Relaxed surfaces of YPaO4 (R-3m)

Miller indices refer to the conventional cell with roughly a = 3.8 Å, c = 18.5 Å. A slab's termination, or an adsorbate's site, needn't be the most stable one. Unless it was free, the lattice is the bulk crystal's, which may come from another functional.

A (01-12) slab (20 O, 5 Pa and 5 Y atoms), relaxed in r2SCAN:
30
Lattice="3.8546 0 0 0 6.4577 0 0 0 29.6708" pbc="T T F"
O 0 1.884 7.749
O 1.927 5.39 7.867
Pa 1.927 0.922 8.555
Y 0 4.124 8.67
O 1.927 2.963 9.337
O 0 6.372 9.434
O 1.927 0.787 10.883
O 0 4.172 10.944
Y 1.927 2.994 11.714
Pa 0 6.242 11.698
O 0 1.818 12.46
O 1.927 5.23 12.512
O 0 6.084 14.016
O 1.927 3.048 14.093
Y 0 1.856 14.835
Pa 1.927 5.085 14.835
O 1.927 0.665 15.578
O 0 4.086 15.655
O 0 1.894 17.21
O 1.927 4.94 17.158
Y 1.927 0.718 17.957
Pa 0 3.928 17.973
O 0 5.998 18.727
O 1.927 2.926 18.788
O 0 3.798 20.237
O 1.927 0.75 20.334
Y 0 6.046 21.001
Pa 1.927 2.79 21.116
O 1.927 4.781 21.804
O 0 1.828 21.922

A (01-12) slab (28 O, 7 Pa and 7 Y atoms), relaxed in r2SCAN with the first 10 atoms held:
42
Lattice="3.8546 0 0 0 6.4577 0 0 0 35.9381" pbc="T T F"
O 1.927 0.666 15.584
O 0 4.085 15.653
O 0 1.896 17.221
O 1.927 4.935 17.151
Y 1.927 0.706 17.969
Pa 0 3.935 17.969
O 0 5.973 18.717
O 1.927 2.934 18.787
O 0 3.785 20.285
O 1.927 0.746 20.354
O 0 1.886 7.75
O 1.927 5.39 7.867
Pa 1.927 0.923 8.555
Y 0 4.125 8.671
O 1.927 2.964 9.338
O 0 6.373 9.434
O 1.927 0.787 10.883
O 0 4.173 10.945
Y 1.927 2.995 11.715
Pa 0 6.243 11.698
O 0 1.819 12.461
O 1.927 5.231 12.513
O 0 6.086 14.017
O 1.927 3.047 14.093
Y 0 1.856 14.84
Pa 1.927 5.086 14.834
Pa 1.927 2.783 21.104
Y 0 6.013 21.098
O 1.927 4.822 21.845
O 0 1.783 21.921
O 1.927 2.638 23.425
O 0 6.05 23.477
Pa 0 1.626 24.24
Y 1.927 4.875 24.223
O 0 3.696 24.993
O 1.927 0.624 25.055
O 0 1.497 26.504
O 1.927 4.906 26.6
Y 0 3.744 27.267
Pa 1.927 0.489 27.383
O 1.927 2.479 28.071
O 0 5.984 28.189
